Relaxed surfaces of TlTaGe3O9 (P-6c2)

Miller indices refer to the conventional cell with roughly a = 7.0 Å, c = 10.2 Å. A slab's termination, or an adsorbate's site, needn't be the most stable one. Unless it was free, the lattice is the bulk crystal's, which may come from another functional.

A (11-22) slab (24 Ge, 72 O, 8 Ta and 8 Tl atoms), relaxed in r2SCAN with the first 52 atoms held:
112
Lattice="12.2058 0 0 0 12.3943 0 0 0 28.4085" pbc="T T F"
O 10.598 6.217 11.682
Ge 7.866 12.39 11.718
O 4.03 4.383 11.83
O 4.03 10.421 12.059
O 1.2 5.816 12.263
Ge 4.788 11.949 12.356
O 6.51 11.753 12.639
O 8.786 3.782 12.699
Ge 11.758 11.682 12.742
O 8.786 0.973 12.811
O 11.596 1.011 12.756
Tl 2.034 2.378 12.755
Ta 10.171 2.378 12.755
O 11.596 3.744 12.754
Ge 11.758 5.467 12.768
Ta 4.069 8.575 12.755
Tl 8.137 8.575 12.755
O 6.51 5.396 12.87
Ge 4.788 5.2 13.154
O 1.2 11.333 13.247
O 4.03 6.728 13.451
O 4.03 0.372 13.68
Ge 7.866 4.759 13.792
O 10.598 10.932 13.828
O 5.493 9.057 14.034
O 2.683 9.019 14.089
O 8.786 6.127 14.32
O 11.596 6.089 14.375
O 4.495 4.214 14.581
Ge 1.763 10.387 14.616
O 10.133 2.379 14.729
O 10.133 8.418 14.958
O 7.303 3.813 15.161
Ge 10.89 9.946 15.254
O 0.407 9.75 15.538
O 2.683 1.779 15.597
Ge 5.655 9.679 15.641
Ta 4.069 0.374 15.654
Tl 8.137 0.374 15.654
O 5.493 1.741 15.653
Ge 5.655 3.464 15.666
Tl 2.034 6.571 15.654
Ta 10.171 6.571 15.654
O 2.683 11.364 15.71
O 5.493 11.402 15.654
O 0.407 3.393 15.769
Ge 10.89 3.197 16.053
O 7.303 9.33 16.146
O 10.133 4.725 16.349
O 10.133 10.763 16.579
Ge 1.763 2.756 16.691
O 4.495 8.929 16.726
Tl 9.627 4.219 8.289
O 8.84 9.977 8.282
O 2.742 3.528 8.428
O 11.979 3.938 8.565
O 4.065 8.56 8.667
O 10.552 12.17 8.843
O 9.842 6.459 8.926
Ge 1.096 3.155 9.201
O 5.028 5.659 9.262
Tl 2.492 10.125 9.422
O 0.749 1.408 9.637
O 5.208 3.041 9.57
Ta 9.819 10.494 9.59
Ge 4.453 7.279 9.669
Ta 3.674 4.367 9.866
O 0.329 7.337 9.896
Ge 11.376 0.76 10.044
O 2.867 6.249 10.019
Ge 10.774 7.135 10.13
Ge 5.678 1.629 10.274
O 7.278 1.092 10.406
O 10.428 8.879 10.435
O 1.93 3.741 10.675
O 10.318 1.955 10.786
O 4.481 0.598 10.932
Ge 1.582 6.962 11.008
O 8.588 11.033 10.98
O 11.565 11.541 11.003
O 5.07 7.837 11.251
O 2.421 8.366 11.576
O 8.524 6.78 16.833
O 11.173 7.309 17.157
O 5.462 3.605 17.406
O 2.486 4.113 17.429
Ge 7.685 8.184 17.401
O 10.584 2.153 17.476
O 4.215 0.797 17.623
O 8.033 11.405 17.733
O 1.175 1.66 18.003
O 4.326 6.267 17.973
Ge 11.781 1.122 18.135
Ge 4.671 8.011 18.278
Ge 5.274 1.991 18.365
O 8.97 8.897 18.389
O 6.432 7.809 18.512
Ta 9.777 10.779 18.542
Ge 10.556 7.867 18.739
O 6.852 1.344 18.772
Ta 3.717 4.652 18.819
O 11.31 12.105 18.839
Tl 8.595 5.021 18.987
O 11.131 9.487 19.147
Ge 7.199 11.991 19.207
O 3.739 8.687 19.482
O 4.449 2.976 19.566
O 10.168 6.586 19.742
O 5.876 11.208 19.843
O 8.845 11.618 19.981
O 2.737 5.169 20.127
Tl 3.524 10.927 20.12

A (21-30) slab (30 Ge, 90 O, 10 Ta and 10 Tl atoms), relaxed in r2SCAN with the first 51 atoms held:
140
Lattice="10.196 0 0 0 18.6446 0 0 0 26.251" pbc="T T F"
Ge 7.647 8.192 11.084
O 6.222 4.184 11.416
O 9.072 4.184 11.416
O 2.549 5.7 11.449
O 7.647 11.919 11.47
O 6.222 9.054 11.554
O 9.072 9.054 11.554
O 7.647 14.81 11.632
Tl 0 17.313 11.617
Tl 5.098 17.313 11.617
O 7.647 6.565 11.748
Ge 2.549 7.434 11.74
O 6.222 1.412 11.881
O 9.072 1.412 11.881
O 1.124 10.523 12.063
O 3.974 10.523 12.063
Ge 2.549 11.492 12.227
O 1.124 3.008 12.434
O 3.974 3.008 12.434
O 2.549 14.983 12.532
O 1.124 7.777 12.66
O 3.974 7.777 12.66
Ge 7.647 1.435 12.863
O 2.549 0.625 13.177
Ge 2.549 2.382 13.191
Ta 0 9.322 13.155
Ta 5.098 9.322 13.155
Ge 7.647 11.681 13.211
Ge 7.647 14.85 13.391
O 6.222 10.843 13.722
O 9.072 10.843 13.722
O 2.549 12.359 13.755
O 7.647 18.578 13.777
O 7.647 2.824 13.939
Tl 0 5.327 13.924
Tl 5.098 5.327 13.924
O 6.222 15.713 13.861
O 9.072 15.713 13.861
Ge 2.549 14.093 14.047
O 7.647 13.224 14.055
O 6.222 8.07 14.188
O 9.072 8.07 14.188
O 1.124 17.182 14.37
O 3.974 17.182 14.37
Ge 2.549 18.151 14.534
O 1.124 9.667 14.741
O 3.974 9.667 14.741
O 2.549 2.997 14.838
O 1.124 14.435 14.967
O 3.974 14.435 14.967
Ge 7.647 8.094 15.169
O 0.721 13.566 7.364
Tl 2.164 11.645 7.848
O 3.57 15.75 7.802
O 5.101 7.494 7.856
O 4.205 13.088 7.909
O 0.84 16.439 7.89
O 2.697 0.039 7.976
O 8.59 15.762 8.162
Ge 2.433 16.942 8.311
Ta 0.098 14.724 8.541
O 5.881 16.43 8.542
O 2.695 5.989 8.555
Ta 4.878 14.557 8.654
Ge 7.478 16.822 8.808
Ge 6.375 6.808 8.964
O 7.407 5.378 9.128
Ge 3.826 7.207 9.104
O 7.466 8.129 9.317
O 6.278 2.153 9.371
O 9.047 2.205 9.374
O 6.477 13.67 9.381
O 9.213 13.528 9.633
Ge 2.639 0.445 9.715
O 3.848 3.759 9.738
O 1.04 3.992 9.696
O 7.904 18.244 9.688
Tl 5.378 10.777 9.813
Ge 7.676 1.359 9.937
Ge 2.512 4.865 9.89
O 1.334 14.888 9.98
O 2.836 8.251 10.122
O 2.537 17.338 10.1
O 5.087 6.53 10.167
O 1.231 1.258 10.294
O 4.055 1.084 10.428
O 4.153 14.767 10.359
Ge 7.758 13.429 10.558
Ta 0.115 2.764 10.807
Ta 5.012 2.76 10.839
O 2.585 12.544 10.799
Ge 7.643 5.04 10.885
Ge 2.596 14.275 10.972
Ge 2.536 9.086 15.529
Ta 5.122 15.93 15.507
Ta 10.182 15.955 15.503
Ge 7.643 18.315 15.532
Ge 7.808 2.808 15.714
O 2.457 7.326 15.841
O 6.136 17.597 15.94
O 9.151 17.602 15.942
O 2.456 0.437 16.024
O 9.397 3.411 16.047
O 7.856 6.547 15.951
O 6.567 3.85 16.252
O 7.441 9.416 16.296
O 7.626 1.208 16.39
Ge 2.741 2.143 16.381
O 6.278 14.96 16.622
O 9.008 14.955 16.587
O 4.349 2.367 16.935
O 3.541 4.977 16.898
O 1.166 16.343 17.052
O 3.935 16.347 17.063
O 2.861 9.71 17.192
Ge 2.452 6.245 17.286
O 1.538 2.823 17.389
Ta 5.155 4.09 17.594
Ge 2.548 15.466 17.614
Ge 7.547 6.291 17.691
Ta 10.113 3.852 17.828
O 0.964 5.62 17.823
O 5.846 5.981 17.777
Ge 7.657 15.217 17.759
Ge 3.974 8.701 18.038
Tl 9.645 12.412 18.042
Ge 7.296 9.358 18.06
O 8.577 5.025 18.195
O 7.624 16.823 18.383
O 5.467 9.316 18.464
Tl 5.595 18.288 18.474
O 3.23 7.267 18.576
O 7.904 7.797 18.555
O 2.527 14.16 18.6
Tl 9.672 18.417 18.558
O 7.778 10.789 18.796
O 7.788 13.852 18.798
O 9.637 2.693 19.046
O 5.379 3.572 19.229
Tl 6.001 12.46 19.455

A (11-20) slab (18 Ge, 54 O, 6 Ta and 6 Tl atoms), relaxed in r2SCAN with the first 36 atoms held:
84
Lattice="10.196 0 0 0 12.2058 0 0 0 25.4396" pbc="T T F"
O 1.124 8.176 10.819
O 3.974 8.176 10.819
O 7.647 11.798 10.818
Ge 7.647 6.551 10.943
Ge 2.549 0.448 10.973
O 6.222 2.073 11.097
O 9.072 2.073 11.097
O 2.549 5.695 11.098
Ge 2.549 7.418 11.444
O 7.647 4.902 11.556
O 1.124 0.61 11.942
O 3.974 0.61 11.942
O 1.124 3.42 11.875
O 3.974 3.42 11.875
Ge 2.549 4.34 12.219
O 7.647 7.711 12.262
Ta 0 2.034 12.72
Ta 5.098 2.034 12.72
Tl 0 10.171 12.72
Tl 5.098 10.171 12.72
Ge 7.647 4.34 13.221
O 2.549 7.711 13.178
O 6.222 0.61 13.497
O 9.072 0.61 13.497
O 6.222 3.42 13.565
O 9.072 3.42 13.565
O 2.549 4.902 13.883
Ge 7.647 7.418 13.996
O 1.124 2.073 14.342
O 3.974 2.073 14.342
O 7.647 5.695 14.341
Ge 7.647 0.448 14.466
Ge 2.549 6.551 14.497
O 6.222 8.176 14.621
O 9.072 8.176 14.621
O 2.549 11.798 14.622
O 6.271 7.849 7.585
O 2.47 11.843 7.614
Ge 2.228 1.386 7.846
O 0.803 6.849 8.207
O 3.855 6.878 8.246
Ge 2.345 7.556 8.225
O 8.867 9.325 8.199
O 1.656 9.207 8.327
O 4.268 9.703 8.311
O 8.265 11.981 8.278
O 7.737 1.11 8.657
Ge 2.845 10.541 8.705
Ta 5.466 8.277 9.049
Ta 9.985 8.37 9.295
Tl 4.952 4.496 9.439
Ge 8.064 10.607 9.504
O 2.487 1.583 9.617
Tl 10.152 4.132 9.565
O 6.668 9.552 9.801
O 8.991 6.831 9.891
O 6.156 6.627 10.071
O 9.457 9.877 10.424
O 2.551 11.006 10.356
Ge 7.64 1.252 10.461
Ge 2.542 1.252 14.978
O 4.36 9.878 15.016
O 7.649 11.006 15.084
O 1.058 6.627 15.368
O 3.893 6.831 15.548
O 1.571 9.552 15.638
O 7.584 1.583 15.822
Tl 5.054 4.132 15.874
Ge 2.966 10.607 15.935
Tl 10.05 4.496 16.001
Ta 4.887 8.37 16.144
Ta 0.368 8.277 16.391
Ge 7.944 10.541 16.734
O 2.639 1.11 16.783
O 6.754 9.207 17.113
O 9.367 9.704 17.128
O 5.901 6.849 17.233
O 8.953 6.878 17.194
Ge 7.443 7.556 17.214
O 3.769 9.325 17.241
O 3.167 11.981 17.161
Ge 7.326 1.386 17.593
O 7.568 11.843 17.825
O 1.173 7.849 17.855

A (11-20) slab (30 Ge, 90 O, 10 Ta and 10 Tl atoms), relaxed in r2SCAN with the first 52 atoms held:
140
Lattice="10.196 0 0 0 12.2058 0 0 0 32.4866" pbc="T T F"
Ge 7.647 4.34 13.221
O 2.549 7.711 13.178
O 6.222 0.61 13.497
O 9.072 0.61 13.497
O 6.222 3.42 13.565
O 9.072 3.42 13.565
O 2.549 4.902 13.883
Ge 7.647 7.418 13.996
O 1.124 2.073 14.342
O 3.974 2.073 14.342
O 7.647 5.695 14.341
Ge 7.647 0.448 14.466
Ge 2.549 6.551 14.497
O 6.222 8.176 14.621
O 9.072 8.176 14.621
O 2.549 11.798 14.622
Ge 2.549 1.315 14.967
O 7.647 11.005 15.08
O 1.124 9.523 15.398
O 3.974 9.523 15.398
O 1.124 6.713 15.466
O 3.974 6.713 15.466
Ge 2.549 10.443 15.742
O 7.647 1.608 15.785
Tl 0 4.069 16.243
Tl 5.098 4.069 16.243
Ta 0 8.137 16.243
Ta 5.098 8.137 16.243
O 2.549 1.608 16.701
Ge 7.647 10.443 16.744
O 6.222 6.713 17.021
O 9.072 6.713 17.021
O 6.222 9.523 17.088
O 9.072 9.523 17.088
O 2.549 11.005 17.407
Ge 7.647 1.315 17.52
O 1.124 8.176 17.866
O 3.974 8.176 17.866
O 7.647 11.798 17.865
Ge 2.549 0.448 18.02
Ge 7.647 6.551 17.99
O 6.222 2.073 18.144
O 9.072 2.073 18.144
O 2.549 5.695 18.145
Ge 2.549 7.418 18.491
O 7.647 4.902 18.603
O 1.124 3.42 18.922
O 3.974 3.42 18.922
O 1.124 0.61 18.989
O 3.974 0.61 18.989
Ge 2.549 4.34 19.266
O 7.647 7.711 19.309
O 6.515 7.996 7.283
O 2.343 11.819 7.597
Ge 2.086 1.361 7.812
O 3.95 7.033 7.914
O 4.279 9.767 8.245
O 8.864 9.293 8.272
O 8.241 11.875 8.427
O 1.624 9.169 8.479
Ta 5.502 8.233 8.637
O 0.99 6.791 8.702
Ge 2.537 7.581 8.681
Ge 2.797 10.522 8.663
O 7.578 0.931 8.79
Ta 9.93 8.304 9.393
Tl 5.018 4.235 9.523
O 2.478 1.59 9.563
Tl 10.143 4.396 9.589
Ge 8.002 10.477 9.584
O 8.73 6.857 9.812
O 6.563 9.45 9.766
O 5.945 6.718 9.975
O 3.265 8.007 10.298
O 2.666 11.023 10.34
O 9.38 9.818 10.534
Ge 7.602 1.09 10.577
Ge 2.549 0.47 10.922
Ge 7.397 6.619 10.919
O 7.497 11.611 11.014
O 9.023 1.979 11.113
O 6.236 2.062 11.087
O 2.379 5.635 11.128
O 0.636 8 11.202
O 7.59 4.965 11.545
Ge 2.188 7.354 11.517
O 1.141 0.619 11.921
O 3.964 0.683 11.903
O 1.099 3.393 11.858
O 3.998 3.474 11.86
Ge 2.521 4.294 12.25
O 7.524 7.733 12.26
Tl 5.475 10.248 12.316
Ta 5.109 2.025 12.726
Ta 10.178 1.988 12.708
Tl 0.057 10.228 12.879
Tl 5.155 10.228 19.608
Ta 0.011 2.025 19.761
Ta 5.08 1.988 19.779
Ge 7.619 4.294 20.237
O 2.426 7.733 20.226
Tl 0.377 10.248 20.171
O 6.239 0.619 20.565
O 9.062 0.683 20.584
O 6.197 3.393 20.628
O 9.096 3.474 20.626
O 2.492 4.965 20.941
Ge 7.286 7.354 20.969
O 5.734 8 21.284
O 3.925 1.979 21.373
O 1.138 2.062 21.399
O 7.476 5.635 21.358
O 2.399 11.611 21.473
Ge 7.647 0.47 21.564
Ge 2.299 6.619 21.567
Ge 2.504 1.09 21.909
O 4.282 9.818 21.953
O 7.764 11.023 22.146
O 8.363 8.007 22.188
O 0.847 6.718 22.512
O 3.632 6.857 22.674
O 1.465 9.45 22.72
O 7.576 1.59 22.923
Tl 5.045 4.396 22.898
Ge 2.904 10.477 22.903
Tl 10.116 4.235 22.963
Ta 4.832 8.304 23.094
O 2.48 0.931 23.697
O 6.088 6.791 23.785
Ge 7.635 7.581 23.805
Ta 0.404 8.233 23.849
Ge 7.895 10.522 23.824
O 6.722 9.169 24.008
O 3.143 11.875 24.059
O 3.766 9.293 24.215
O 9.377 9.767 24.241
O 9.048 7.033 24.572
Ge 7.184 1.361 24.674
O 7.441 11.819 24.889
O 1.417 7.996 25.204

A (0001) slab (24 Ge, 72 O, 8 Ta and 8 Tl atoms), relaxed in r2SCAN with the first 60 atoms held:
112
Lattice="7.047 0 0 0 12.2058 0 0 0 35.292" pbc="T T F"
Tl 3.523 2.034 12.548
Ta 0 4.069 12.548
Tl 0 8.137 12.548
Ta 3.523 10.171 12.548
O 6.202 2.683 13.672
O 1.622 4.03 13.672
O 6.269 5.493 13.672
O 2.679 8.786 13.672
O 5.146 10.133 13.672
O 2.746 11.596 13.672
O 5.426 0.407 15.097
O 1.163 1.2 15.097
Ge 6.546 1.763 15.097
O 3.981 4.495 15.097
Ge 2.247 4.788 15.097
Ge 5.301 5.655 15.097
O 1.902 6.51 15.097
O 4.687 7.303 15.097
Ge 3.023 7.866 15.097
O 0.458 10.598 15.097
Ge 5.771 10.89 15.097
Ge 1.777 11.758 15.097
O 6.202 2.683 16.522
O 1.622 4.03 16.522
O 6.269 5.493 16.522
O 2.679 8.786 16.522
O 5.146 10.133 16.522
O 2.746 11.596 16.522
Tl 3.523 2.034 17.646
Ta 0 4.069 17.646
Tl 0 8.137 17.646
Ta 3.523 10.171 17.646
O 0.845 2.683 18.77
O 5.425 4.03 18.77
O 0.778 5.493 18.77
O 4.368 8.786 18.77
O 1.901 10.133 18.77
O 4.301 11.596 18.77
O 1.621 0.407 20.195
O 5.883 1.2 20.195
Ge 0.501 1.763 20.195
O 3.066 4.495 20.195
Ge 4.8 4.788 20.195
Ge 1.746 5.655 20.195
O 5.145 6.51 20.195
O 2.36 7.303 20.195
Ge 4.024 7.866 20.195
O 6.589 10.598 20.195
Ge 1.276 10.89 20.195
Ge 5.27 11.758 20.195
O 0.845 2.683 21.62
O 5.425 4.03 21.62
O 0.778 5.493 21.62
O 4.368 8.786 21.62
O 1.901 10.133 21.62
O 4.301 11.596 21.62
Tl 3.523 2.034 22.744
Ta 0 4.069 22.744
Tl 0 8.137 22.744
Ta 3.523 10.171 22.744
Tl 6.03 9.759 7.906
Ta 7.017 4.172 8.025
O 4.646 8.133 8.401
O 1.019 5.603 8.513
O 1.118 10.077 8.477
O 0.688 2.577 8.558
O 5.279 4.402 8.58
O 4.607 11.27 8.684
O 1.642 0.353 10
Ge 4.145 7.886 10.018
Ge 1.173 10.833 10.031
O 5.859 1.254 10.11
Ge 0.503 1.652 10.105
O 2.996 4.516 10.136
Ge 1.806 5.802 10.111
Ge 4.705 4.835 10.221
O 2.433 7.404 10.163
Ge 5.226 11.796 10.197
O 5.064 6.474 10.605
O 6.589 10.79 10.699
O 4.496 8.978 11.316
O 2.018 10.041 11.322
O 0.907 2.723 11.4
O 5.436 3.854 11.415
O 0.67 5.525 11.369
O 4.16 11.776 11.557
O 6.411 5.673 23.735
O 2.616 8.826 23.892
O 5.134 9.956 23.877
O 2.854 11.627 23.923
O 6.074 2.876 23.976
O 1.506 3.938 23.97
O 3.981 4.687 24.593
O 5.506 0.371 24.687
O 1.09 1.301 25.129
Ge 5.344 5.693 25.095
Ge 5.865 10.938 25.071
O 4.711 7.357 25.182
Ge 3.02 7.755 25.187
O 0.528 10.619 25.156
Ge 1.717 11.905 25.181
Ge 6.425 1.783 25.274
Ge 2.35 4.73 25.261
O 1.881 6.456 25.292
O 5.963 5.168 26.608
O 2.836 8.68 26.734
O 5.291 10.505 26.712
O 2.405 3.974 26.815
O 2.504 11.706 26.779
O 5.924 2.03 26.891
Ta 3.553 10.275 27.267
Tl 4.541 3.656 27.386

A (0001) slab (24 Ge, 72 O, 8 Ta and 8 Tl atoms), relaxed in r2SCAN with the first 60 atoms held:
112
Lattice="7.047 0 0 0 12.2058 0 0 0 35.292" pbc="T T F"
Tl 3.523 2.034 12.548
Ta 0 4.069 12.548
Tl 0 8.137 12.548
Ta 3.523 10.171 12.548
O 6.202 2.683 13.672
O 1.622 4.03 13.672
O 6.269 5.493 13.672
O 2.679 8.786 13.672
O 5.146 10.133 13.672
O 2.746 11.596 13.672
O 5.426 0.407 15.097
O 1.163 1.2 15.097
Ge 6.546 1.763 15.097
O 3.981 4.495 15.097
Ge 2.247 4.788 15.097
Ge 5.301 5.655 15.097
O 1.902 6.51 15.097
O 4.687 7.303 15.097
Ge 3.023 7.866 15.097
O 0.458 10.598 15.097
Ge 5.771 10.89 15.097
Ge 1.777 11.758 15.097
O 6.202 2.683 16.522
O 1.622 4.03 16.522
O 6.269 5.493 16.522
O 2.679 8.786 16.522
O 5.146 10.133 16.522
O 2.746 11.596 16.522
Tl 3.523 2.034 17.646
Ta 0 4.069 17.646
Tl 0 8.137 17.646
Ta 3.523 10.171 17.646
O 0.845 2.683 18.77
O 5.425 4.03 18.77
O 0.778 5.493 18.77
O 4.368 8.786 18.77
O 1.901 10.133 18.77
O 4.301 11.596 18.77
O 1.621 0.407 20.195
O 5.883 1.2 20.195
Ge 0.501 1.763 20.195
O 3.066 4.495 20.195
Ge 4.8 4.788 20.195
Ge 1.746 5.655 20.195
O 5.145 6.51 20.195
O 2.36 7.303 20.195
Ge 4.024 7.866 20.195
O 6.589 10.598 20.195
Ge 1.276 10.89 20.195
Ge 5.27 11.758 20.195
O 0.845 2.683 21.62
O 5.425 4.03 21.62
O 0.778 5.493 21.62
O 4.368 8.786 21.62
O 1.901 10.133 21.62
O 4.301 11.596 21.62
Tl 3.523 2.034 22.744
Ta 0 4.069 22.744
Tl 0 8.137 22.744
Ta 3.523 10.171 22.744
Tl 6.007 9.785 7.818
Ta 7.024 4.166 8.01
O 4.654 8.134 8.392
O 1.022 5.589 8.514
O 1.088 10.046 8.5
O 0.684 2.585 8.574
O 5.299 4.401 8.586
O 4.616 11.282 8.686
O 1.632 0.342 9.987
Ge 4.155 7.897 10.006
Ge 1.154 10.819 10.04
O 5.852 1.259 10.119
Ge 0.498 1.639 10.119
O 3.004 4.518 10.124
Ge 1.815 5.806 10.112
Ge 4.71 4.843 10.224
O 2.442 7.405 10.159
Ge 5.225 11.793 10.204
O 5.073 6.481 10.6
O 6.588 10.815 10.749
O 4.499 8.981 11.314
O 2.015 10.036 11.327
O 0.909 2.72 11.403
O 5.439 3.856 11.412
O 0.673 5.519 11.361
O 4.147 11.779 11.556
O 6.424 5.676 23.736
O 2.614 8.823 23.889
O 5.132 9.958 23.88
O 2.851 11.622 23.931
O 6.072 2.878 23.978
O 1.508 3.933 23.965
O 3.982 4.712 24.542
O 5.498 0.378 24.692
O 1.081 1.302 25.133
Ge 5.345 5.69 25.088
Ge 5.86 10.946 25.068
O 4.718 7.362 25.173
Ge 3.026 7.742 25.173
O 0.52 10.621 25.168
Ge 1.708 11.909 25.18
Ge 6.415 1.794 25.286
Ge 2.37 4.716 25.252
O 1.891 6.444 25.305
O 5.955 5.179 26.606
O 2.839 8.687 26.718
O 5.272 10.504 26.706
O 2.436 3.943 26.791
O 2.501 11.692 26.778
O 5.916 2.031 26.9
Ta 3.546 10.269 27.282
Tl 4.564 3.682 27.474

A (0001) slab (36 Ge, 108 O, 12 Ta and 12 Tl atoms), relaxed in r2SCAN with the first 60 atoms held:
168
Lattice="7.047 0 0 0 12.2058 0 0 0 45.4879" pbc="T T F"
Tl 3.523 2.034 17.646
Ta 0 4.069 17.646
Tl 0 8.137 17.646
Ta 3.523 10.171 17.646
O 0.845 2.683 18.77
O 5.425 4.03 18.77
O 0.778 5.493 18.77
O 4.368 8.786 18.77
O 1.901 10.133 18.77
O 4.301 11.596 18.77
O 1.621 0.407 20.195
O 5.883 1.2 20.195
Ge 0.501 1.763 20.195
O 3.066 4.495 20.195
Ge 4.8 4.788 20.195
Ge 1.746 5.655 20.195
O 5.145 6.51 20.195
O 2.36 7.303 20.195
Ge 4.024 7.866 20.195
O 6.589 10.598 20.195
Ge 1.276 10.89 20.195
Ge 5.27 11.758 20.195
O 0.845 2.683 21.62
O 5.425 4.03 21.62
O 0.778 5.493 21.62
O 4.368 8.786 21.62
O 1.901 10.133 21.62
O 4.301 11.596 21.62
Tl 3.523 2.034 22.744
Ta 0 4.069 22.744
Tl 0 8.137 22.744
Ta 3.523 10.171 22.744
O 6.202 2.683 23.868
O 1.622 4.03 23.868
O 6.269 5.493 23.868
O 2.679 8.786 23.868
O 5.146 10.133 23.868
O 2.746 11.596 23.868
O 5.426 0.407 25.293
O 1.163 1.2 25.293
Ge 6.546 1.763 25.293
O 3.981 4.495 25.293
Ge 2.247 4.788 25.293
Ge 5.301 5.655 25.293
O 1.902 6.51 25.293
O 4.687 7.303 25.293
Ge 3.023 7.866 25.293
O 0.458 10.598 25.293
Ge 5.771 10.89 25.293
Ge 1.777 11.758 25.293
O 6.202 2.683 26.718
O 1.622 4.03 26.718
O 6.269 5.493 26.718
O 2.679 8.786 26.718
O 5.146 10.133 26.718
O 2.746 11.596 26.718
Tl 3.523 2.034 27.842
Ta 0 4.069 27.842
Tl 0 8.137 27.842
Ta 3.523 10.171 27.842
Tl 5.889 9.74 7.719
Ta 7.032 4.289 8.018
O 1.086 5.661 8.512
O 4.729 7.98 8.48
O 0.971 9.987 8.496
O 0.687 2.716 8.586
O 5.369 4.543 8.713
O 4.538 11.179 8.776
O 1.627 0.364 9.799
O 5.854 1.273 9.956
Ge 1.126 10.855 9.962
Ge 0.501 1.652 10.064
Ge 4.161 7.889 10.083
O 3.023 4.55 10.151
Ge 1.829 5.832 10.154
Ge 5.23 11.821 10.199
O 2.433 7.44 10.254
Ge 4.721 4.871 10.369
O 4.999 6.502 10.845
O 6.633 10.949 10.823
O 0.612 5.447 11.295
O 4.522 9.087 11.287
O 2.041 10.132 11.26
O 0.923 2.637 11.416
O 5.432 3.781 11.468
O 4.181 11.876 11.592
Tl 6.957 8.4 12.516
Ta 3.497 10.259 12.5
Ta 0.044 4.011 12.573
Tl 3.551 1.966 12.73
O 1.68 4.119 13.615
O 2.722 8.781 13.582
O 6.316 2.626 13.695
O 6.261 5.403 13.662
O 5.124 10.166 13.679
O 2.653 11.59 13.686
O 4.709 7.306 15.041
Ge 3.049 7.898 15.034
O 5.411 0.41 15.136
O 3.986 4.503 15.134
Ge 2.262 4.824 15.096
Ge 5.313 5.656 15.09
O 1.924 6.542 15.104
O 0.436 10.584 15.144
Ge 5.75 10.888 15.111
Ge 1.753 11.74 15.147
O 1.165 1.189 15.222
Ge 6.554 1.74 15.161
O 6.161 2.692 16.545
O 1.588 4.024 16.474
O 6.274 5.506 16.522
O 2.706 8.821 16.463
O 5.158 10.129 16.548
O 2.765 11.608 16.54
O 5.413 4.026 28.94
O 0.759 5.505 28.948
O 4.41 8.795 28.943
O 0.817 2.718 29.025
O 1.935 10.127 29.014
O 4.296 11.609 28.966
O 3.087 4.481 30.344
Ge 1.771 5.637 30.341
O 2.359 7.292 30.266
Ge 4.017 7.842 30.327
O 1.599 0.439 30.384
O 5.861 1.203 30.447
Ge 4.821 4.785 30.377
O 5.159 6.513 30.352
O 6.584 10.606 30.354
Ge 1.262 10.927 30.392
Ge 5.257 11.759 30.398
Ge 0.475 1.795 30.454
O 5.447 4.063 31.809
O 0.871 5.487 31.802
O 4.254 8.729 31.793
O 4.31 11.506 31.826
O 0.802 2.678 31.906
O 1.843 10.222 31.873
Tl 7.019 8.068 32.758
Ta 3.479 10.114 32.915
Tl 3.613 2.297 32.972
Ta 0.026 4.156 32.988
O 6.389 5.773 33.896
O 5.138 9.884 34.02
O 2.601 8.74 34.072
O 6.049 2.984 34.201
O 1.482 4.029 34.228
O 2.911 11.55 34.193
O 5.572 0.399 34.643
O 3.938 4.847 34.665
Ge 5.849 10.973 35.119
O 1.09 1.337 35.234
Ge 5.341 5.718 35.289
O 0.501 10.653 35.337
Ge 1.695 11.935 35.334
Ge 6.41 1.786 35.405
Ge 3.023 7.755 35.424
Ge 2.397 4.752 35.526
O 4.717 7.376 35.532
O 1.896 6.467 35.689
O 6.033 5.076 36.712
O 5.202 10.646 36.775
O 2.836 8.819 36.902
O 5.842 1.877 37.008
O 2.552 3.884 36.992
O 2.437 11.764 36.976
Ta 3.538 10.392 37.47
Tl 4.682 3.637 37.768
